Relaxed structures from a DFT study of BMe3 adsorbed on Si(100)-(2×1), with one Cl on each dimer atom

They can include metastable forms and reference structures, such as a clean host or a free molecule. Learned potentials proposed many of the starting structures, and made any amorphous part.

A slab (BC3Cl8H25Si56), relaxed in r2SCAN+rVV10 with the first 32 atoms held:
93
Lattice="10.8715 0 0 0 10.8715 0 0 0 32" pbc="T T F"
H 0.805 0.805 5.004
H 6.24 0.804 5
H 1.913 1.913 5.004
H 7.35 1.914 5
H 3.523 3.523 5.004
H 8.958 3.522 5
H 4.63 4.63 5.004
H 10.068 4.632 5
H 0.804 6.24 5
H 6.241 6.241 5.004
H 7.348 7.348 5.004
H 1.914 7.35 5
H 3.522 8.958 5
H 8.959 8.959 5.004
H 4.632 10.068 5
H 10.066 10.066 5.004
Si 0 0 5.927
Si 5.436 0 5.927
Si 2.718 2.718 5.927
Si 8.154 2.718 5.927
Si 0 5.436 5.927
Si 5.436 5.436 5.927
Si 2.718 8.154 5.927
Si 8.154 8.154 5.927
Si 4.077 1.359 7.286
Si 9.513 1.359 7.286
Si 1.359 4.077 7.286
Si 6.795 4.077 7.286
Si 4.077 6.795 7.286
Si 9.513 6.795 7.286
Si 1.359 9.513 7.286
Si 6.795 9.513 7.286
Si 8.132 0.022 8.642
Si 5.458 2.696 8.643
Si 10.85 2.739 8.642
Si 8.176 5.414 8.643
Si 2.697 5.457 8.642
Si 0.022 8.132 8.643
Si 5.414 8.176 8.642
Si 2.74 10.85 8.643
Si 1.359 1.36 9.923
Si 4.077 4.077 9.923
Si 6.793 6.795 9.921
Si 9.512 9.513 9.922
Si 6.796 1.359 10.078
Si 9.513 4.075 10.077
Si 1.36 6.794 10.076
Si 4.079 9.513 10.077
Si 0 0.001 11.244
Si 2.718 2.72 11.246
Si 5.436 5.435 11.245
Si 8.151 8.155 11.242
Si 5.438 0 11.475
Si 8.155 2.717 11.476
Si 0.002 5.433 11.472
Si 2.721 8.152 11.472
Si 9.58 1.293 12.728
Si 4.014 1.426 12.723
Si 1.425 4.012 12.729
Si 6.731 4.143 12.727
Si 4.145 6.729 12.727
Si 9.445 6.858 12.715
Si 6.862 9.447 12.728
Si 1.298 9.578 12.719
Si 2.218 0.502 13.933
Si 0.507 2.212 13.941
Si 4.933 3.221 13.94
Si 3.222 4.934 13.942
Si 7.654 5.939 13.939
Si 5.942 7.649 13.941
Si 10.371 8.652 13.922
Si 8.663 10.364 13.939
Cl 0.02 2.694 15.883
Cl 5.433 2.719 15.873
Cl 2.729 5.434 15.878
Cl 8.157 5.443 15.872
Cl 5.443 8.143 15.876
Cl 10.86 8.123 15.852
Cl 8.186 10.844 15.884
Cl 2.713 10.87 15.866
H 2.764 8.2 17.408
H 0.291 10.443 17.994
C 2.785 8.424 18.485
H 3.505 9.233 18.62
H 0.563 6.646 18.698
B 1.308 8.763 18.888
H 3.167 7.513 18.956
H 10.135 7.824 19.027
C 0.792 10.242 18.952
H 1.567 0.131 19.064
C 0.316 7.587 19.196
H 0.021 10.395 19.713
H 0.413 7.388 20.274

A slab (BC3Cl8H25Si56), relaxed in r2SCAN+rVV10 with the first 32 atoms held:
93
Lattice="10.8715 0 0 0 10.8715 0 0 0 32" pbc="T T F"
H 0.805 0.805 5.004
H 6.24 0.804 5
H 1.913 1.913 5.004
H 7.35 1.914 5
H 3.523 3.523 5.004
H 8.958 3.522 5
H 4.63 4.63 5.004
H 10.068 4.632 5
H 0.804 6.24 5
H 6.241 6.241 5.004
H 7.348 7.348 5.004
H 1.914 7.35 5
H 3.522 8.958 5
H 8.959 8.959 5.004
H 4.632 10.068 5
H 10.066 10.066 5.004
Si 0 0 5.927
Si 5.436 0 5.927
Si 2.718 2.718 5.927
Si 8.154 2.718 5.927
Si 0 5.436 5.927
Si 5.436 5.436 5.927
Si 2.718 8.154 5.927
Si 8.154 8.154 5.927
Si 4.077 1.359 7.286
Si 9.513 1.359 7.286
Si 1.359 4.077 7.286
Si 6.795 4.077 7.286
Si 4.077 6.795 7.286
Si 9.513 6.795 7.286
Si 1.359 9.513 7.286
Si 6.795 9.513 7.286
Si 8.132 0.022 8.643
Si 5.457 2.697 8.642
Si 10.85 2.74 8.643
Si 8.176 5.414 8.642
Si 2.696 5.458 8.643
Si 0.022 8.132 8.643
Si 5.414 8.176 8.643
Si 2.74 10.85 8.642
Si 1.36 1.359 9.923
Si 4.077 4.077 9.923
Si 6.795 6.793 9.921
Si 9.514 9.512 9.922
Si 6.794 1.36 10.076
Si 9.513 4.078 10.077
Si 1.359 6.796 10.078
Si 4.076 9.513 10.076
Si 0.002 -0.001 11.244
Si 2.719 2.718 11.246
Si 5.436 5.437 11.245
Si 8.155 8.15 11.241
Si 5.434 0.002 11.472
Si 8.153 2.721 11.472
Si 0 5.437 11.475
Si 2.718 8.155 11.475
Si 9.579 1.297 12.72
Si 4.012 1.425 12.728
Si 1.425 4.013 12.725
Si 6.73 4.145 12.726
Si 4.143 6.731 12.726
Si 9.447 6.861 12.726
Si 6.859 9.445 12.714
Si 1.294 9.579 12.728
Si 2.214 0.506 13.942
Si 0.503 2.216 13.935
Si 4.934 3.223 13.94
Si 3.222 4.933 13.939
Si 7.65 5.943 13.94
Si 5.94 7.654 13.938
Si 10.366 8.661 13.938
Si 8.654 10.368 13.921
Cl 2.704 0.018 15.881
Cl 5.436 2.729 15.876
Cl 10.865 2.711 15.868
Cl 2.721 5.43 15.873
Cl 8.143 5.447 15.876
Cl 5.444 8.159 15.871
Cl 10.848 8.182 15.881
Cl 8.127 10.851 15.851
H 8.192 2.82 17.39
H 10.441 0.874 18.386
H 6.075 0.916 18.455
C 8.263 2.755 18.486
B 8.274 1.223 18.817
H 9.173 3.294 18.763
H 6.95 10.269 18.783
H 7.389 3.291 18.866
H 9.597 10.266 18.903
C 6.911 0.467 18.997
C 9.64 0.479 19.016
H 9.961 0.679 20.049
H 6.653 0.557 20.063

A slab (BC3Cl8H25Si56), relaxed in r2SCAN+rVV10 with the first 32 atoms held:
93
Lattice="10.8715 0 0 0 10.8715 0 0 0 32" pbc="T T F"
H 0.805 0.805 5.004
H 6.24 0.804 5
H 1.913 1.913 5.004
H 7.35 1.914 5
H 3.523 3.523 5.004
H 8.958 3.522 5
H 4.63 4.63 5.004
H 10.068 4.632 5
H 0.804 6.24 5
H 6.241 6.241 5.004
H 7.348 7.348 5.004
H 1.914 7.35 5
H 3.522 8.958 5
H 8.959 8.959 5.004
H 4.632 10.068 5
H 10.066 10.066 5.004
Si 0 0 5.927
Si 5.436 0 5.927
Si 2.718 2.718 5.927
Si 8.154 2.718 5.927
Si 0 5.436 5.927
Si 5.436 5.436 5.927
Si 2.718 8.154 5.927
Si 8.154 8.154 5.927
Si 4.077 1.359 7.286
Si 9.513 1.359 7.286
Si 1.359 4.077 7.286
Si 6.795 4.077 7.286
Si 4.077 6.795 7.286
Si 9.513 6.795 7.286
Si 1.359 9.513 7.286
Si 6.795 9.513 7.286
Si 8.132 0.022 8.643
Si 5.458 2.696 8.643
Si 10.85 2.74 8.642
Si 8.176 5.414 8.642
Si 2.697 5.457 8.643
Si 0.022 8.133 8.643
Si 5.414 8.176 8.642
Si 2.74 10.85 8.642
Si 1.359 1.359 9.921
Si 4.078 4.076 9.923
Si 6.795 6.795 9.92
Si 9.512 9.513 9.923
Si 6.795 1.359 10.079
Si 9.513 4.077 10.076
Si 1.36 6.795 10.076
Si 4.077 9.513 10.076
Si 0 0.002 11.244
Si 2.718 2.715 11.244
Si 5.439 5.435 11.243
Si 8.15 8.154 11.243
Si 8.155 2.719 11.474
Si 0.001 5.434 11.472
Si 2.72 8.153 11.472
Si 5.435 10.87 11.474
Si 9.58 1.296 12.727
Si 4.011 1.422 12.726
Si 1.425 4.009 12.723
Si 6.732 4.143 12.726
Si 4.145 6.729 12.722
Si 9.445 6.858 12.72
Si 6.858 9.446 12.727
Si 1.296 9.58 12.721
Si 2.214 0.502 13.941
Si 0.505 2.216 13.943
Si 4.935 3.22 13.935
Si 3.224 4.93 13.931
Si 7.653 5.94 13.941
Si 5.938 7.648 13.943
Si 10.365 8.659 13.924
Si 8.656 10.37 13.934
Cl 0.016 2.723 15.877
Cl 5.43 2.725 15.871
Cl 2.729 5.422 15.866
Cl 8.161 5.449 15.876
Cl 5.43 8.131 15.878
Cl 10.847 8.167 15.865
Cl 2.707 10.863 15.874
Cl 8.17 10.858 15.874
H 2.603 8.036 17.543
H 0.203 5.669 17.751
C 2.597 7.699 18.591
C 0.676 5.751 18.741
H 3.353 6.915 18.665
H 1.478 5.012 18.768
B 1.127 7.246 18.898
H 0.28 9.331 18.974
H 9.907 8.058 19.081
H 2.914 8.569 19.172
C 0.067 8.319 19.327
H 10.766 5.465 19.451
H 0.115 8.367 20.425

A slab (BC3Cl8H25Si56), relaxed in r2SCAN+rVV10 with the first 32 atoms held:
93
Lattice="10.8715 0 0 0 10.8715 0 0 0 32" pbc="T T F"
H 0.805 0.805 5.004
H 6.24 0.804 5
H 1.913 1.913 5.004
H 7.35 1.914 5
H 3.523 3.523 5.004
H 8.958 3.522 5
H 4.63 4.63 5.004
H 10.068 4.632 5
H 0.804 6.24 5
H 6.241 6.241 5.004
H 7.348 7.348 5.004
H 1.914 7.35 5
H 3.522 8.958 5
H 8.959 8.959 5.004
H 4.632 10.068 5
H 10.066 10.066 5.004
Si 0 0 5.927
Si 5.436 0 5.927
Si 2.718 2.718 5.927
Si 8.154 2.718 5.927
Si 0 5.436 5.927
Si 5.436 5.436 5.927
Si 2.718 8.154 5.927
Si 8.154 8.154 5.927
Si 4.077 1.359 7.286
Si 9.513 1.359 7.286
Si 1.359 4.077 7.286
Si 6.795 4.077 7.286
Si 4.077 6.795 7.286
Si 9.513 6.795 7.286
Si 1.359 9.513 7.286
Si 6.795 9.513 7.286
Si 8.133 0.022 8.644
Si 5.458 2.696 8.643
Si 10.85 2.74 8.643
Si 8.176 5.414 8.642
Si 2.696 5.458 8.643
Si 0.021 8.133 8.643
Si 5.415 8.176 8.643
Si 2.74 10.85 8.642
Si 1.359 1.357 9.922
Si 4.078 4.076 9.922
Si 6.797 6.795 9.922
Si 9.513 9.513 9.925
Si 6.795 1.36 10.079
Si 9.511 4.077 10.077
Si 1.359 6.796 10.077
Si 4.078 9.515 10.077
Si 0.001 0.001 11.248
Si 2.719 2.715 11.242
Si 5.439 5.435 11.242
Si 8.155 8.153 11.247
Si 5.436 0.001 11.476
Si 8.154 2.718 11.477
Si 10.87 5.437 11.472
Si 2.717 8.157 11.472
Si 9.58 1.295 12.73
Si 4.012 1.426 12.729
Si 1.422 4.009 12.716
Si 6.729 4.143 12.727
Si 4.145 6.732 12.717
Si 9.449 6.861 12.728
Si 6.862 9.448 12.727
Si 1.295 9.579 12.729
Si 2.216 0.504 13.943
Si 0.506 2.217 13.942
Si 4.927 3.228 13.94
Si 3.216 4.938 13.921
Si 7.652 5.94 13.94
Si 5.939 7.65 13.937
Si 10.371 8.657 13.944
Si 8.659 10.368 13.942
Cl 2.686 5.457 15.841
Cl 2.711 0.011 15.88
Cl 0.019 2.721 15.877
Cl 5.411 2.747 15.883
Cl 8.147 5.447 15.876
Cl 5.435 8.14 15.872
Cl 0.001 8.164 15.879
Cl 8.158 10.867 15.875
H 5.516 5.435 17.584
H 3.419 7.588 18.304
H 3.574 3.234 18.55
H 2.008 4.063 18.736
C 5.342 5.486 18.669
H 1.918 6.71 18.688
B 3.786 5.448 18.852
C 2.982 6.795 18.917
C 3.059 4.07 19.03
H 5.819 6.41 19.002
H 5.869 4.628 19.093
H 3.053 7.156 19.953
H 3.079 3.849 20.108
